Relaxed structures: Im-3m Li(110) on I4/mcm W5Si3(101)

13 cells of Li(110) on 2 of W5Si3(101), with [3-3-1] along [1-1-1]; the film is strained by −2.0% and −4.8% in the plane and +1.9% along its normal. The learned potential PET-MAD placed the film on the substrate, for up to three pairs of terminations. DFT then relaxed up to 6 Å on each side of the interface, with the rest of the substrate held and the rest of the film rigid, and the same atoms of each slab alone.

The interface (Li65Si36W60), relaxed in r2SCAN+rVV10:
161
Lattice="7.2181 0 0 1.6804 14.3381 0 0 0 38.4" pbc="T T F"
W 6.858 3.23 7.551
W 7.698 10.399 7.551
Si 3.027 0.553 7.745
Si 4.474 4.111 7.722
Si 3.867 7.722 7.745
Si 5.314 11.28 7.722
W 0.497 0.773 7.89
W 1.337 7.942 7.89
W 5.949 6.189 8.049
W 6.79 13.358 8.049
Si 1.091 5.264 8.071
Si 1.931 12.433 8.071
W 2.23 2.974 8.322
W 3.071 10.143 8.322
W 5.058 1.725 8.742
W 5.898 8.894 8.742
W 3.244 5.76 9.323
W 4.084 12.929 9.323
Si 7.347 2.296 9.923
Si 8.188 9.465 9.923
W 6.099 4.461 10.009
W 6.939 11.63 10.009
W 7.815 6.931 10.075
W 8.656 14.1 10.075
Si 3.798 3.392 10.182
Si 4.638 10.561 10.182
W 2.405 1.169 10.318
W 3.245 8.338 10.318
Si 5.229 6.816 10.523
Si 6.069 13.986 10.523
W 1.455 4.172 10.934
W 2.295 11.341 10.934
W 5.268 1.801 11.562
W 6.108 8.97 11.562
Si 2.328 6.331 11.934
Si 3.168 13.5 11.934
W 4.314 4.814 12.214
W 5.154 11.983 12.214
Si 2.946 2.627 12.35
W 6.985 6.2 12.316
Si 3.786 9.796 12.35
W 7.826 13.369 12.316
W 0.613 1.516 12.445
W 1.453 8.685 12.445
Si 6.55 3.673 12.689
Si 7.39 10.842 12.689
W 3.464 0.211 13.093
W 4.305 7.38 13.093
W 1.577 4.274 13.755
W 2.417 11.443 13.755
Si 5.71 0.812 14.159
Si 6.55 7.981 14.159
W 4.441 2.989 14.418
W 5.278 10.164 14.427
Si 2.105 1.855 14.515
Si 2.944 9.036 14.533
W 6.964 12.618 14.544
W 6.116 5.444 14.563
W 1.595 6.846 14.625
W 2.425 14.004 14.624
Si 3.565 5.331 14.937
Si 4.397 12.497 14.948
W 6.986 2.711 15.252
W 7.833 9.865 15.261
W 3.629 0.33 15.935
W 4.462 7.509 15.922
Si 0.623 4.845 16.394
Si 1.451 11.992 16.423
W 2.616 3.344 16.524
W 3.471 10.505 16.567
Si 1.232 1.111 16.68
Si 2.096 8.305 16.729
W 6.161 0.051 16.782
W 7.024 7.229 16.761
W 6.131 11.876 16.8
W 5.264 4.786 16.872
Si 4.873 2.233 17.019
Si 5.714 9.35 17.058
W 3.498 13.072 17.448
W 2.695 5.931 17.462
W 7.123 2.773 18.078
W 7.992 9.962 18.167
W 2.816 1.433 18.559
W 3.649 8.607 18.688
Si 5.722 13.584 18.68
W 7.106 5.496 18.87
Si 0.528 0.458 19.034
Si 4.738 6.321 19.05
W 5.361 11.024 19.027
W 8.031 12.661 18.956
W 4.502 3.763 19.131
Si 1.965 3.909 19.058
Si 1.348 7.564 19.053
Si 2.834 11.107 19.216
W 5.355 1.279 19.432
W 6.188 8.395 19.408
Li 3.767 13.282 20.313
Li 2.586 5.777 20.543
Li 7.268 3.375 20.802
Li 1.859 9.079 20.95
Li 6.958 10.505 21.149
Li 2.885 2.287 21.17
Li 6.279 13.285 21.25
Li 5.274 5.214 21.367
Li 4.264 10.44 21.404
Li 7.164 0.388 21.5
Li 7.402 6.802 21.475
Li 4.363 7.781 21.49
Li 1.784 12.013 21.588
Li 5.362 2.433 22.411
Li 6.621 8.594 23.406
Li 3.043 4.148 23.556
Li 3.498 0.658 23.717
Li 7.34 4.768 23.689
Li 2.114 7.233 23.749
Li 5.972 11.642 23.809
Li 3.395 12.783 23.778
Li 0.86 1.822 23.884
Li 1.433 10.539 23.936
Li 7.858 13.795 23.947
Li 4.947 6.322 24.026
Li 3.942 9.439 24.032
Li 1.274 0.091 26.301
Li 5.845 1.194 26.301
Li 3.198 2.297 26.301
Li 0.551 3.4 26.301
Li 5.123 4.503 26.301
Li 2.476 5.606 26.301
Li 7.047 6.709 26.301
Li 4.4 7.811 26.301
Li 1.753 8.914 26.301
Li 6.324 10.017 26.301
Li 3.677 11.12 26.301
Li 8.248 12.223 26.301
Li 5.602 13.326 26.301
Li 3.559 0.646 28.746
Li 0.912 1.749 28.746
Li 5.483 2.851 28.746
Li 2.836 3.954 28.746
Li 7.407 5.057 28.746
Li 4.76 6.16 28.746
Li 2.113 7.263 28.746
Li 6.684 8.366 28.746
Li 4.037 9.469 28.746
Li 1.391 10.572 28.746
Li 5.962 11.675 28.746
Li 3.315 12.778 28.746
Li 7.886 13.881 28.746
Li 1.269 0.095 31.136
Li 5.84 1.198 31.136
Li 3.193 2.301 31.136
Li 0.546 3.404 31.136
Li 5.117 4.507 31.136
Li 2.47 5.61 31.136
Li 7.041 6.712 31.136
Li 4.394 7.816 31.136
Li 1.748 8.918 31.136
Li 6.319 10.021 31.136
Li 3.672 11.124 31.136
Li 8.243 12.227 31.136
Li 5.596 13.33 31.136

The strained slab of Im-3m Li(110) alone (Li65), relaxed in r2SCAN+rVV10:
65
Lattice="7.2181 0 0 1.6804 14.3381 0 0 0 23.04" pbc="T T F"
Li 1.342 0.104 6.688
Li 5.914 1.206 6.688
Li 3.267 2.309 6.688
Li 0.62 3.412 6.688
Li 5.191 4.515 6.688
Li 2.544 5.618 6.688
Li 7.115 6.721 6.688
Li 4.468 7.824 6.688
Li 1.821 8.927 6.688
Li 6.392 10.03 6.688
Li 3.745 11.133 6.688
Li 8.317 12.236 6.688
Li 5.67 13.339 6.688
Li 3.633 0.655 9.077
Li 0.986 1.757 9.077
Li 5.557 2.861 9.077
Li 2.91 3.963 9.077
Li 7.481 5.066 9.077
Li 4.835 6.169 9.077
Li 2.188 7.272 9.077
Li 6.759 8.375 9.077
Li 4.112 9.478 9.077
Li 1.465 10.581 9.077
Li 6.036 11.684 9.077
Li 3.389 12.787 9.077
Li 7.96 13.89 9.077
Li 1.349 0.099 11.517
Li 5.92 1.202 11.517
Li 3.273 2.305 11.517
Li 0.626 3.408 11.517
Li 5.197 4.511 11.517
Li 2.551 5.614 11.517
Li 7.122 6.716 11.517
Li 4.475 7.819 11.517
Li 1.828 8.922 11.517
Li 6.399 10.025 11.517
Li 3.752 11.128 11.517
Li 8.323 12.231 11.517
Li 5.676 13.334 11.517
Li 3.633 0.654 13.962
Li 0.986 1.756 13.962
Li 5.558 2.859 13.962
Li 2.911 3.962 13.962
Li 7.482 5.065 13.962
Li 4.835 6.168 13.962
Li 2.188 7.271 13.962
Li 6.759 8.374 13.962
Li 4.112 9.477 13.962
Li 1.465 10.58 13.962
Li 6.036 11.683 13.962
Li 3.39 12.786 13.962
Li 7.961 13.889 13.962
Li 1.343 0.103 16.352
Li 5.915 1.206 16.352
Li 3.268 2.309 16.352
Li 0.621 3.412 16.352
Li 5.192 4.515 16.352
Li 2.545 5.617 16.352
Li 7.116 6.72 16.352
Li 4.469 7.823 16.352
Li 1.822 8.926 16.352
Li 6.394 10.029 16.352
Li 3.747 11.132 16.352
Li 8.318 12.235 16.352
Li 5.671 13.338 16.352

The interface (Li65Si36W60), relaxed in r2SCAN+rVV10:
161
Lattice="7.2181 0 0 1.6804 14.3381 0 0 0 38.4" pbc="T T F"
W 3.081 5.732 7.298
W 3.921 12.901 7.298
Si 3.139 0.839 7.773
W 6.935 3.111 7.817
Si 3.979 8.008 7.773
W 7.776 10.28 7.817
Si 4.581 3.942 8.07
Si 5.421 11.111 8.07
W 0.652 0.61 8.212
W 1.492 7.778 8.212
W 5.751 6.215 8.328
W 6.591 13.384 8.328
Si 0.871 5.255 8.492
Si 1.711 12.424 8.492
W 2.203 3.08 8.599
W 3.043 10.249 8.599
W 5.118 1.664 9.116
W 5.958 8.833 9.116
W 3.202 5.76 9.763
W 4.042 12.929 9.763
Si 7.371 2.312 10.2
Si 8.211 9.481 10.2
W 6.076 4.485 10.338
W 6.917 11.654 10.338
W 7.827 6.947 10.44
W 8.668 14.116 10.44
Si 3.785 3.366 10.507
Si 4.626 10.535 10.507
W 2.396 1.173 10.65
W 3.237 8.342 10.65
Si 5.232 6.829 10.864
Si 6.072 13.998 10.864
W 1.445 4.167 11.283
W 2.286 11.336 11.283
W 5.266 1.805 11.927
W 6.106 8.974 11.927
Si 2.301 6.323 12.337
Si 3.141 13.492 12.337
W 4.305 4.8 12.56
W 5.145 11.969 12.56
Si 2.941 2.616 12.676
W 6.97 6.201 12.676
Si 3.781 9.785 12.676
W 7.81 13.37 12.676
W 0.613 1.516 12.792
W 1.453 8.685 12.792
Si 6.55 3.673 13.037
Si 7.39 10.842 13.037
W 3.464 0.211 13.441
W 4.305 7.38 13.441
W 1.577 4.274 14.103
W 2.417 11.443 14.103
Si 5.709 0.82 14.514
Si 6.55 7.991 14.509
W 4.431 2.981 14.787
W 5.27 10.153 14.787
Si 2.109 1.862 14.864
W 6.117 5.453 14.89
Si 2.946 9.033 14.861
W 6.954 12.622 14.897
W 1.591 6.832 14.971
W 2.43 14.005 14.973
Si 4.406 12.525 15.25
Si 3.568 5.353 15.251
W 7.001 2.708 15.604
W 7.835 9.878 15.608
W 3.636 0.363 16.334
W 4.472 7.53 16.331
Si 0.608 4.832 16.735
Si 1.449 12.003 16.722
W 2.618 3.349 16.89
W 3.458 10.511 16.891
Si 1.237 1.117 17.036
Si 2.076 8.281 17.026
W 6.165 0.06 17.136
W 5.249 4.72 17.133
W 7.004 7.222 17.111
W 6.072 11.888 17.144
Si 4.874 2.191 17.544
Si 5.695 9.345 17.558
W 2.647 5.906 17.767
W 3.473 13.086 17.765
W 7.168 2.806 18.421
W 7.977 9.958 18.415
Si 4.9 6.594 18.918
W 2.703 1.586 18.954
W 3.511 8.749 18.964
Si 5.683 13.719 18.989
W 7.127 5.399 19.235
W 7.956 12.599 19.189
W 4.443 3.901 19.331
Si 1.227 7.568 19.299
Si 0.392 0.423 19.353
W 5.288 11.038 19.361
Si 2.759 11.159 19.521
Si 1.934 3.98 19.612
Li 5.338 1.208 20.085
Li 6.182 8.432 20.133
Li 2.97 6.228 20.514
Li 3.625 13.274 20.604
Li 6.399 3.497 21.309
Li 7.816 10.785 21.291
Li 1.116 1.791 21.382
Li 5.472 6.097 21.474
Li 6.031 12.884 21.472
Li 3.509 2.881 21.631
Li 3.965 9.904 21.558
Li 1.433 8.208 21.664
Li 8.541 13.734 21.768
Li 1.264 5.195 22.101
Li 3.169 11.922 23.593
Li 3.637 7.888 23.72
Li 5.793 10.288 23.7
Li 4.789 14.279 23.67
Li 5.188 1.791 23.772
Li 4.061 4.996 23.784
Li 6.815 7.264 23.94
Li 0.425 0.697 24.138
Li 6.826 4.082 24.129
Li 2.184 2.856 24.163
Li 1.427 9.718 24.15
Li 7.412 12.71 24.154
Li 5.495 0.133 26.456
Li 2.848 1.236 26.456
Li 7.419 2.339 26.456
Li 4.772 3.442 26.456
Li 2.125 4.545 26.456
Li 6.696 5.648 26.456
Li 4.05 6.751 26.456
Li 1.403 7.854 26.456
Li 5.974 8.957 26.456
Li 3.327 10.06 26.456
Li 7.898 11.162 26.456
Li 5.251 12.265 26.456
Li 2.604 13.368 26.456
Li 0.561 0.688 28.901
Li 5.132 1.791 28.901
Li 2.485 2.894 28.901
Li 7.057 3.997 28.901
Li 4.41 5.1 28.901
Li 1.763 6.202 28.901
Li 6.334 7.306 28.901
Li 3.687 8.408 28.901
Li 8.258 9.511 28.901
Li 5.611 10.614 28.901
Li 2.964 11.717 28.901
Li 7.535 12.82 28.901
Li 4.888 13.923 28.901
Li 5.489 0.137 31.29
Li 2.842 1.24 31.29
Li 7.413 2.343 31.29
Li 4.767 3.446 31.29
Li 2.12 4.549 31.29
Li 6.691 5.652 31.29
Li 4.044 6.755 31.29
Li 1.397 7.858 31.29
Li 5.968 8.961 31.29
Li 3.321 10.063 31.29
Li 7.892 11.166 31.29
Li 5.245 12.269 31.29
Li 2.599 13.372 31.29

The interface (Li65Si36W60), relaxed in r2SCAN+rVV10:
161
Lattice="7.2181 0 0 1.6804 14.3381 0 0 0 38.4" pbc="T T F"
Si 3.078 0.499 7.536
Si 3.918 7.668 7.536
Si 4.639 4.054 7.726
Si 5.479 11.223 7.726
W 0.588 0.555 7.846
W 1.428 7.724 7.846
W 5.978 6.251 7.948
W 6.819 13.42 7.948
Si 0.989 5.045 8.117
Si 1.83 12.214 8.117
W 2.308 2.836 8.178
W 3.148 10.005 8.178
W 5.044 1.658 8.681
W 5.884 8.827 8.681
W 3.222 5.75 9.164
W 4.062 12.919 9.164
Si 7.35 2.299 9.614
Si 8.19 9.467 9.614
W 6.102 4.467 9.932
W 6.942 11.636 9.932
Si 3.804 3.4 10.037
W 7.861 6.914 10.002
Si 4.644 10.569 10.037
W 8.701 14.083 10.002
W 2.43 1.165 10.185
W 3.27 8.334 10.185
Si 5.218 6.803 10.383
Si 6.058 13.972 10.383
W 1.445 4.147 10.768
W 2.285 11.316 10.768
W 5.262 1.792 11.423
W 6.102 8.961 11.423
Si 2.323 6.306 11.842
Si 3.163 13.475 11.842
W 4.307 4.805 12.086
W 5.148 11.974 12.086
Si 2.943 2.622 12.214
W 6.973 6.207 12.204
Si 3.784 9.791 12.214
W 7.814 13.377 12.204
W 0.613 1.514 12.289
W 1.453 8.683 12.289
Si 6.55 3.673 12.56
Si 7.39 10.842 12.56
W 3.464 0.211 12.964
W 4.305 7.38 12.964
W 1.577 4.274 13.626
W 2.417 11.443 13.626
Si 5.71 0.812 14.03
Si 6.55 7.981 14.03
W 4.428 2.969 14.274
W 5.268 10.138 14.274
Si 2.1 1.869 14.39
W 6.13 5.453 14.39
Si 2.941 9.038 14.39
W 6.97 12.622 14.39
W 1.59 6.851 14.508
W 2.43 14.017 14.496
Si 3.583 5.325 14.768
Si 4.422 12.493 14.761
W 6.988 2.697 15.11
W 7.831 9.854 15.115
W 3.614 0.323 15.809
W 4.454 7.497 15.805
Si 0.636 4.831 16.243
Si 1.443 11.975 16.27
W 2.65 3.33 16.427
W 3.484 10.487 16.437
Si 1.257 1.135 16.581
Si 2.101 8.309 16.598
W 6.113 11.846 16.646
W 6.188 0.025 16.651
W 5.287 4.737 16.671
W 7.026 7.191 16.652
Si 4.893 2.194 16.865
Si 5.715 9.332 16.924
W 3.483 13.063 17.247
W 2.697 5.897 17.288
W 7.147 2.836 17.929
W 7.959 10.006 17.996
Si 5.776 13.503 18.532
W 2.788 1.331 18.553
W 3.649 8.51 18.583
W 7.328 5.38 18.821
Si 4.952 6.31 18.79
W 4.42 3.827 18.869
Si 1.23 7.662 18.898
W 5.193 11.043 18.881
W 8.163 12.637 18.856
Si 0.401 0.574 18.994
W 5.257 1.257 19.23
Si 1.942 3.624 19.27
W 6.125 8.456 19.304
Si 2.725 10.822 19.273
W 3.514 13.096 19.824
W 2.653 5.925 19.869
Li 6.705 3.092 20.699
Li 1.921 8.889 20.946
Li 7.009 10.509 20.901
Li 6.091 13.116 21.009
Li 5.268 5.294 21.194
Li 1.821 1.221 21.251
Li 3.844 2.762 21.254
Li 7.409 6.806 21.328
Li 6.629 0.131 21.406
Li 4.424 7.89 21.432
Li 4.281 10.586 21.407
Li 1.744 11.946 21.673
Li 1.537 4.387 21.85
Li 3.798 12.964 23.22
Li 6.915 8.703 23.277
Li 4.122 0.704 23.395
Li 2.392 7.222 23.446
Li 6.046 2.808 23.555
Li 3.451 4.189 23.825
Li 6.426 11.818 23.779
Li 1.499 1.968 23.936
Li 5.166 6.444 23.911
Li 1.822 10.519 23.935
Li 7.592 5.167 24.078
Li 4.354 9.552 24.05
Li 8.475 13.931 24.064
Li 1.703 0.208 26.304
Li 6.274 1.311 26.304
Li 3.627 2.414 26.304
Li 0.98 3.517 26.304
Li 5.551 4.619 26.304
Li 2.904 5.722 26.304
Li 7.475 6.825 26.304
Li 4.828 7.928 26.304
Li 2.181 9.031 26.304
Li 6.753 10.134 26.304
Li 4.106 11.237 26.304
Li 1.459 12.34 26.304
Li 6.03 13.443 26.304
Li 3.987 0.762 28.749
Li 1.34 1.865 28.749
Li 5.911 2.968 28.749
Li 3.264 4.071 28.749
Li 0.617 5.174 28.749
Li 5.188 6.277 28.749
Li 2.542 7.38 28.749
Li 7.113 8.483 28.749
Li 4.466 9.586 28.749
Li 1.819 10.689 28.749
Li 6.39 11.792 28.749
Li 3.743 12.895 28.749
Li 8.314 13.998 28.749
Li 1.697 0.212 31.139
Li 6.268 1.315 31.139
Li 3.621 2.418 31.139
Li 0.974 3.52 31.139
Li 5.545 4.623 31.139
Li 2.899 5.726 31.139
Li 7.47 6.829 31.139
Li 4.823 7.932 31.139
Li 2.176 9.035 31.139
Li 6.747 10.138 31.139
Li 4.1 11.241 31.139
Li 1.453 12.344 31.139
Li 6.024 13.447 31.139
